Relaxed structures from a DFT study of gaseous AsI; name: arsenic monoiodide

They can include metastable forms and fragments. An ion may have rearranged or come apart. Learned potentials proposed many of the starting structures.

The neutral form of AsI (1 As and 1 I atoms, triplet), relaxed in ωB97X-D3(BJ):
2
pbc="F F F"
As 1.118 0.43 -0.283
I -1.118 -0.43 0.283

The cation of AsI (1 As and 1 I atoms, charge +1, doublet), relaxed in ωB97X-D3(BJ):
2
pbc="F F F"
As 1.05 0.432 -0.285
I -1.05 -0.432 0.285

The anion of AsI (1 As and 1 I atoms, charge -1, doublet), relaxed in ωB97X-D3(BJ):
2
pbc="F F F"
As 1.161 0.477 -0.315
I -1.161 -0.477 0.315
